Relaxed surfaces of CuSi2N3 (Imm2)

Miller indices refer to the conventional cell with roughly a = 9.2 Å, b = 3.0 Å, c = 4.3 Å. A slab's termination, or an adsorbate's site, needn't be the most stable one. Unless it was free, the lattice is the bulk crystal's, which may come from another functional.

A (010) slab (7 Cu, 21 N and 14 Si atoms), relaxed in r2SCAN:
42
Lattice="4.3646 0 0 0 9.1 0 0 0 22.955" pbc="T T F"
N 0.163 4.55 6.486
N 1.171 1.805 7.103
N 1.171 7.295 7.103
Cu 0.196 0 7.247
Si 0.171 3.109 7.258
Si 0.171 5.991 7.258
N 2.954 0 8.43
Si 2.162 1.501 8.445
Si 2.162 7.599 8.445
N 3.37 2.845 8.565
N 3.37 6.255 8.565
Cu 2.169 4.55 8.678
Cu 0.009 0 9.967
N 1.244 1.743 10.01
Si 0.007 3.001 10.018
N 0.728 4.55 9.973
Si 0.007 6.099 10.018
N 1.244 7.357 10.01
N 2.974 0 11.478
Si 2.188 1.487 11.478
N 3.406 2.801 11.478
Cu 2.169 4.55 11.478
N 3.406 6.299 11.478
Si 2.188 7.613 11.478
N 1.244 1.743 12.945
Si 0.007 3.001 12.937
Si 0.007 6.099 12.937
N 1.244 7.357 12.945
Cu 0.009 0 12.988
N 0.728 4.55 12.982
Cu 2.169 4.55 14.277
N 3.37 2.845 14.39
N 3.37 6.255 14.39
N 2.954 0 14.525
Si 2.162 1.501 14.51
Si 2.162 7.599 14.51
Cu 0.196 0 15.708
Si 0.171 3.109 15.697
Si 0.171 5.991 15.697
N 1.171 1.805 15.852
N 1.171 7.295 15.852
N 0.163 4.55 16.469

A (100) slab (3 Cu, 9 N and 6 Si atoms), relaxed in r2SCAN:
18
Lattice="2.9383 0 0 0 4.3646 0 0 0 26.7605" pbc="T T F"
N 1.469 3.467 6.882
Si 0 3.915 7.545
Cu 1.469 2.059 8.322
N 0 0.726 8.783
Si 0 0.079 10.355
N 1.469 3.514 10.612
N 0 1.335 11.599
Si 1.469 2.291 11.873
Cu 0 0.132 13.38
N 1.469 3.032 13.38
Si 1.469 2.291 14.888
N 0 1.335 15.161
N 1.469 3.514 16.149
Si 0 0.079 16.406
N 0 0.726 17.978
Cu 1.469 2.059 18.439
Si 0 3.915 19.215
N 1.469 3.467 19.879

A (101) slab (4 Cu, 12 N and 8 Si atoms), relaxed in r2SCAN with the first 9 atoms held:
24
Lattice="2.9383 0 0 1.4692 5.0463 0 0 0 28.5661" pbc="T T F"
N 2.938 3.998 11.317
Si 1.469 4.178 12.295
N 2.938 0.824 12.839
Si 1.469 1.474 13.591
N 1.469 3.153 13.625
Cu 2.938 3.784 14.941
N 1.469 0.839 15.252
Si 2.938 1.019 16.23
N 2.938 2.711 16.774
Cu 2.938 0.226 7.342
N 2.938 2.141 7.389
Si 1.469 2.316 8.243
N 1.469 4.008 8.9
N 1.469 1.309 9.714
Si 2.938 4.66 9.653
Cu 2.938 1.877 10.924
Si 1.469 3.347 17.539
N 1.469 5.039 17.573
Cu 1.469 0.593 18.862
N 1.469 2.725 19.196
Si 2.938 2.805 20.23
N 2.938 4.46 20.841
Si 2.938 0.319 20.973
N 2.938 1.823 21.538

A (112) slab (6 Cu, 18 N and 12 Si atoms), relaxed in r2SCAN with the first 15 atoms held:
36
Lattice="5.2558 0 0 -1.8008 6.4535 0 0 0 23.9116" pbc="T T F"
Cu 1.634 4.463 9.96
Si 4.289 3.064 10.511
N -0.384 4.738 10.565
Si 1.629 1.674 11.078
N 2.664 3.107 11.231
N 0.017 2.025 11.391
Cu 4.256 0.245 11.68
Si -0.145 5.3 12.231
N 2.239 0.521 12.285
Si 2.45 3.91 12.798
N 3.486 5.343 12.951
N 0.838 4.261 13.111
Cu -0.178 2.481 13.401
Si 2.477 1.082 13.952
N 3.06 2.757 14.006
N 3.289 0.256 7.166
Si 0.978 5.179 7.388
Si 3.622 3.587 7.541
N 1.912 3.777 7.497
N -0.696 5.039 7.832
Cu 0.812 2.384 8.27
Si 3.446 0.801 8.728
N 4.079 2.464 8.851
Si -1.004 5.891 9.352
N 1.808 0.896 9.501
N 2.619 6.189 9.679
Si 3.325 6.053 14.594
N 0.838 1.102 14.66
N 1.649 6.431 14.808
Cu 0.59 4.763 15.269
N -1.353 4.944 15.691
Si 3.22 3.404 15.791
Si 0.47 2.337 15.881
N 1.641 3.36 16.368
Cu 3.496 0.57 16.615
N 4.237 2.291 16.629

A (312) slab (7 Cu, 21 N and 14 Si atoms), relaxed in r2SCAN with the first 18 atoms held:
42
Lattice="5.2558 0 0 0.1695 7.3182 0 0 0 23.6884" pbc="T T F"
N 4.621 4.412 10.104
N 2.408 1.704 10.306
Si 0.977 4.826 10.328
Si 2.816 7.264 10.346
Cu 4.426 2.366 10.36
N 1.191 6.573 10.55
N 3.8 6.79 11.621
N 1.587 4.082 11.823
Si 5.411 7.204 11.845
Si 1.825 2.325 11.863
Cu 3.604 4.745 11.877
N 0.2 1.633 12.067
N 2.809 1.851 13.138
N 0.765 6.461 13.34
Si 4.42 2.265 13.362
Si 1.004 4.703 13.38
Cu 2.783 7.124 13.394
N 4.634 4.012 13.584
N 1.355 6.846 6.543
Cu 0.32 5.403 6.838
N 4.183 4.235 7.296
Si 2.374 0.092 7.469
N 2.81 1.786 7.558
Si 4.298 2.618 7.6
N 0.22 1.919 8.529
Cu 0.281 7.222 8.501
Si 1.794 2.487 8.813
Si 3.62 4.876 8.79
N 3.428 6.65 8.803
N 2.02 4.178 9.089
N 1.992 4.202 14.666
N 5.05 1.5 14.852
Si 5.401 7.049 14.923
Cu 1.85 2.149 15.007
Si 3.615 4.593 14.958
N 3.788 6.352 15.089
Si 2.592 7.245 15.985
Si 4.112 2.245 16.153
N 1.093 6.605 16.234
Cu 0.78 4.595 16.254
N 4.241 3.869 16.384
N 2.915 1.302 16.77
